Relaxed point defects in Li3ReN3 (P21/c)

Each is one defect in a periodic cell, named by the atoms that it adds and removes. Nearby atoms may have rearranged, and its site needn't be the most stable one. Unless it was free, the lattice is the bulk crystal's, which may come from another functional.

One interstitial H atom (HLi48N48Re16, charge +1), loosely relaxed in r2SCAN:
113
Lattice="0 -11.4383 0 11.7402 0 0.4625 5.4544 -5.7191 9.8735" pbc="T T T"
N 1.55 -6.301 0.729
N 1.546 -0.58 0.7
Re 0.941 -7.972 0.796
Re 0.924 -2.242 0.795
Li 3.773 -6.505 0.93
N 7.431 -6.296 0.943
N 7.448 -0.584 0.872
Re 6.833 -7.968 1.029
Re 6.799 -2.234 1.048
Li 3.724 -0.798 0.962
N 4.855 -8.206 1.131
N 4.818 -2.484 1.146
Li 9.606 -6.499 1.161
Li 9.63 -0.763 1.177
N 10.698 -8.219 1.353
N 10.681 -2.488 1.361
Li 3.575 -9.677 1.871
Li 3.526 -3.93 1.975
N 1.747 -8.814 2.142
Li 6.726 -10.672 2.204
Li 9.427 -9.671 2.16
Li 6.688 -4.92 2.218
Li 9.384 -3.881 2.21
N 1.698 -3.083 2.158
Li 12.565 -10.659 2.443
N 7.62 -8.798 2.391
Li 12.513 -4.921 2.427
N 7.564 -3.04 2.435
N 3.933 -11.648 2.912
Li 2.132 -6.773 2.947
N 3.943 -5.933 2.888
Li 2.121 -12.527 3.067
N 9.829 -11.581 3.122
Li 4.837 -7.8 3.071
N 9.777 -5.869 3.126
Li 4.843 -2.078 3.093
Li 10.626 -7.736 3.24
Li 8.028 -12.506 3.337
Li 7.964 -6.771 3.299
Li 10.724 -2.023 3.289
N 6.723 -11.092 4.144
N 6.698 -5.354 4.155
Re 4.744 -10.821 4.26
Li 7.785 -9.383 4.332
Re 4.717 -5.107 4.257
N 12.6 -11.077 4.391
N 4.137 -9.151 4.385
N 12.549 -5.385 4.371
Li 7.76 -3.646 4.357
N 4.099 -3.443 4.371
Re 10.633 -10.789 4.5
Li 13.84 -9.482 4.481
Re 10.564 -5.048 4.486
N 10.121 -9.084 4.631
Li 13.664 -3.66 4.563
N 9.995 -3.376 4.571
H 12.098 -8.526 5.296
N 7.234 -8.004 5.728
N 7.232 -13.729 5.772
Li 3.542 -13.489 5.755
Li 3.616 -7.803 5.782
Re 6.605 -6.343 5.848
Re 6.622 -12.06 5.853
N 12.847 -8.114 5.901
N 13.071 -13.741 5.961
Li 9.42 -13.47 5.998
N 4.645 -11.798 5.957
Li 9.372 -7.772 6.018
Re 12.37 -6.303 6.048
N 4.621 -6.09 5.953
Re 12.485 -12.068 6.085
N 10.507 -11.773 6.19
N 10.461 -6.016 6.231
Li 6.464 -15.089 7.028
Li 6.493 -9.366 7.023
Li 9.213 -10.368 7.068
Li 9.156 -4.594 7.063
N 7.393 -11.223 7.217
N 7.376 -5.516 7.22
Li 15.096 -4.627 7.24
Li 12.319 -15.051 7.259
Li 15.093 -10.412 7.285
Li 12.415 -9.438 7.383
N 13.264 -5.554 7.357
N 13.273 -11.268 7.467
N 9.633 -14.074 7.937
Li 4.669 -12.23 7.899
Li 4.636 -6.508 7.887
N 9.602 -8.344 7.965
Li 7.799 -13.239 8.109
Li 10.524 -12.211 8.131
Li 7.766 -7.511 8.149
N 15.491 -14.079 8.157
N 15.428 -8.371 8.172
Li 10.412 -6.475 8.174
Li 13.674 -13.227 8.365
Li 13.668 -7.496 8.578
N 6.497 -14.653 8.964
N 6.472 -8.932 8.962
Li 7.56 -16.368 9.173
N 12.385 -14.668 9.199
Li 7.562 -10.647 9.174
N 12.369 -8.956 9.249
Re 10.399 -14.904 9.311
Re 10.382 -9.186 9.324
Li 13.466 -16.342 9.388
N 9.763 -10.85 9.412
Li 13.465 -10.668 9.419
N 9.743 -16.552 9.458
Re 16.253 -14.914 9.525
Re 16.235 -9.189 9.535
N 15.623 -16.579 9.609
N 15.651 -10.863 9.641

One interstitial H atom (HLi48N48Re16, charge -1), loosely relaxed in r2SCAN:
113
Lattice="0 -11.4383 0 11.7402 0 0.4625 5.4544 -5.7191 9.8735" pbc="T T T"
H 0.171 -10.41 0.09
N 1.646 -0.636 0.644
Re 0.926 -7.925 0.765
Re 0.959 -2.263 0.807
Li 3.733 -6.519 0.932
N 1.488 -6.223 0.863
N 7.412 -6.247 0.944
Li 3.773 -0.787 0.9
Re 6.829 -7.924 1.017
Re 6.78 -2.257 1.045
N 7.312 -0.566 1.009
N 4.852 -8.21 1.103
N 4.804 -2.55 1.136
Li 9.653 -6.521 1.153
Li 9.546 -0.844 1.196
N 10.72 -8.229 1.387
N 10.7 -2.518 1.354
Li 3.57 -9.693 1.9
N 1.802 -8.828 2.043
Li 3.513 -3.934 2.045
Li 6.682 -10.587 2.246
Li 9.377 -9.674 2.18
Li 6.668 -4.917 2.23
Li 9.402 -3.928 2.224
N 1.7 -3.053 2.216
Li 12.558 -10.644 2.359
N 7.597 -8.74 2.402
N 7.586 -3.086 2.395
Li 12.508 -4.862 2.508
N 3.981 -11.632 2.856
N 3.946 -5.974 2.886
Li 4.799 -7.816 3.046
Li 2.085 -6.738 2.959
Li 4.822 -2.052 3.037
Li 2.154 -12.481 3.057
N 9.8 -11.68 3.144
N 9.812 -5.921 3.103
Li 7.959 -12.515 3.315
Li 10.642 -7.803 3.309
Li 7.977 -6.749 3.296
Li 10.727 -2.072 3.281
N 6.723 -11.01 4.152
Re 4.731 -10.808 4.248
N 6.685 -5.354 4.16
Re 4.708 -5.122 4.247
N 4.121 -3.444 4.252
N 12.583 -11.088 4.351
Li 7.795 -9.313 4.358
N 4.107 -9.152 4.368
N 12.554 -5.33 4.415
Li 7.784 -3.662 4.354
Re 10.605 -10.835 4.486
Li 13.67 -9.36 4.498
Re 10.571 -5.1 4.488
N 9.975 -9.173 4.609
Li 13.666 -3.635 4.61
N 9.985 -3.423 4.561
N 7.262 -13.671 5.669
Li 3.733 -13.615 5.759
Re 6.631 -12.015 5.819
N 7.226 -7.955 5.795
Li 3.523 -7.807 5.77
Li 9.452 -13.507 5.946
N 4.66 -11.826 5.942
N 13.076 -8.006 5.932
Re 6.57 -6.297 5.882
N 13.152 -13.726 6.032
Li 9.372 -7.805 6.02
N 4.583 -6.073 5.966
Re 12.521 -12.058 6.081
Re 12.429 -6.354 6.075
N 10.531 -11.805 6.185
N 10.441 -6.1 6.171
Li 6.176 -14.899 7.036
Li 9.226 -10.405 7.065
Li 6.558 -9.345 7.064
Li 9.147 -4.653 7.11
Li 12.32 -15.082 7.25
N 7.397 -11.213 7.216
N 7.288 -5.412 7.244
Li 12.416 -9.349 7.255
N 13.278 -11.193 7.427
Li 15.152 -10.497 7.357
Li 15.017 -4.692 7.416
N 13.152 -5.538 7.478
N 9.68 -14.093 7.89
Li 4.839 -12.431 7.945
Li 4.604 -6.486 7.938
Li 7.884 -13.192 7.974
N 9.58 -8.361 7.964
N 15.791 -14.286 8.059
Li 10.591 -12.237 8.116
Li 10.528 -6.523 8.106
N 15.481 -8.381 8.185
Li 7.773 -7.43 8.203
Li 13.874 -13.421 8.272
Li 13.677 -7.477 8.387
N 6.566 -14.299 8.896
N 6.511 -8.966 8.99
Li 7.357 -16.192 9.157
N 12.413 -14.622 9.195
Li 7.539 -10.699 9.205
N 12.358 -8.917 9.19
Re 10.429 -14.91 9.279
Re 10.38 -9.215 9.302
N 9.826 -16.58 9.369
Li 13.313 -16.403 9.43
N 9.777 -10.891 9.369
Li 13.449 -10.65 9.381
Re 16.268 -9.228 9.533
N 15.304 -16.652 9.632
Re 16.242 -15.129 9.644
N 15.686 -10.913 9.569

One interstitial H atom (HLi48N48Re16, atomic moments summing to 0.9 μB), loosely relaxed in r2SCAN:
113
Lattice="0 -11.4383 0 11.7402 0 0.4625 5.4544 -5.7191 9.8735" pbc="T T T"
N 1.548 -6.295 0.711
N 1.548 -0.575 0.686
Re 0.951 -7.969 0.788
Re 0.925 -2.238 0.786
Li 3.745 -6.51 0.934
N 7.425 -6.298 0.925
Li 3.725 -0.807 0.948
N 7.442 -0.588 0.904
Re 6.829 -7.968 1.031
N 4.85 -8.204 1.128
N 4.812 -2.491 1.143
Re 6.797 -2.239 1.057
Li 9.625 -6.478 1.176
Li 9.617 -0.774 1.186
N 10.708 -8.216 1.359
N 10.682 -2.49 1.357
Li 3.581 -9.707 1.862
Li 3.514 -3.94 1.975
N 1.77 -8.822 2.116
Li 6.743 -10.672 2.219
Li 9.438 -9.647 2.181
Li 6.703 -4.931 2.223
N 1.695 -3.076 2.152
Li 9.393 -3.883 2.269
Li 12.582 -10.658 2.441
N 7.618 -8.799 2.394
Li 12.476 -4.932 2.425
N 7.554 -3.057 2.439
N 3.941 -11.648 2.895
N 3.927 -5.942 2.886
Li 2.093 -6.773 3.036
Li 2.128 -12.531 3.074
N 9.83 -11.589 3.128
Li 4.811 -7.802 3.062
N 9.767 -5.86 3.092
Li 4.831 -2.086 3.082
Li 10.652 -7.702 3.255
Li 7.989 -6.764 3.312
Li 10.734 -2.035 3.293
Li 8.036 -12.539 3.359
N 6.731 -11.1 4.15
N 6.682 -5.361 4.155
Re 4.749 -10.83 4.254
Li 7.8 -9.378 4.338
N 12.529 -5.396 4.339
Re 4.702 -5.116 4.255
N 12.607 -11.079 4.389
N 4.167 -9.159 4.39
Li 7.78 -3.662 4.367
N 4.086 -3.448 4.364
Re 10.635 -10.786 4.499
Li 13.838 -9.441 4.489
Re 10.554 -5.032 4.476
N 9.94 -3.356 4.546
N 10.104 -9.089 4.623
Li 13.621 -3.68 4.557
H 12.183 -8.563 5.446
N 7.236 -8.004 5.734
N 7.221 -13.733 5.781
Li 3.534 -13.506 5.758
Li 3.478 -7.799 5.76
Re 6.591 -6.348 5.847
Re 6.617 -12.061 5.858
N 13.018 -8.111 5.872
N 4.606 -6.104 5.948
N 13.064 -13.74 5.975
Li 9.433 -13.478 5.988
N 4.639 -11.809 5.952
Li 9.415 -7.728 6.006
Re 12.486 -12.062 6.088
Re 12.399 -6.27 6.064
N 10.508 -11.766 6.193
N 10.461 -5.974 6.207
Li 6.449 -15.095 7.027
Li 6.489 -9.361 7.021
Li 9.155 -4.588 6.991
Li 9.213 -10.35 7.059
N 7.392 -11.219 7.218
N 7.36 -5.51 7.215
Li 15.055 -4.659 7.236
Li 12.357 -15.097 7.281
Li 15.101 -10.397 7.268
Li 12.482 -9.388 7.372
N 13.279 -11.256 7.464
N 13.261 -5.598 7.473
N 9.625 -14.074 7.935
Li 4.645 -12.241 7.889
Li 4.61 -6.513 7.882
N 9.617 -8.329 7.955
Li 7.792 -13.249 8.086
Li 10.508 -12.208 8.13
Li 7.778 -7.5 8.133
Li 10.476 -6.449 8.139
N 15.475 -14.094 8.16
N 15.417 -8.362 8.18
Li 13.665 -13.233 8.369
Li 13.633 -7.45 8.521
N 6.492 -14.648 8.953
N 6.472 -8.925 8.952
Li 7.57 -16.36 9.158
N 12.381 -14.669 9.204
Li 7.558 -10.644 9.168
Re 10.394 -14.905 9.307
Re 10.382 -9.182 9.316
N 12.37 -8.956 9.251
Li 13.455 -16.362 9.396
N 9.756 -10.845 9.406
Li 13.471 -10.659 9.416
N 9.746 -16.554 9.465
Re 16.252 -14.916 9.531
Re 16.233 -9.188 9.529
N 15.64 -16.582 9.641
N 15.653 -10.866 9.614
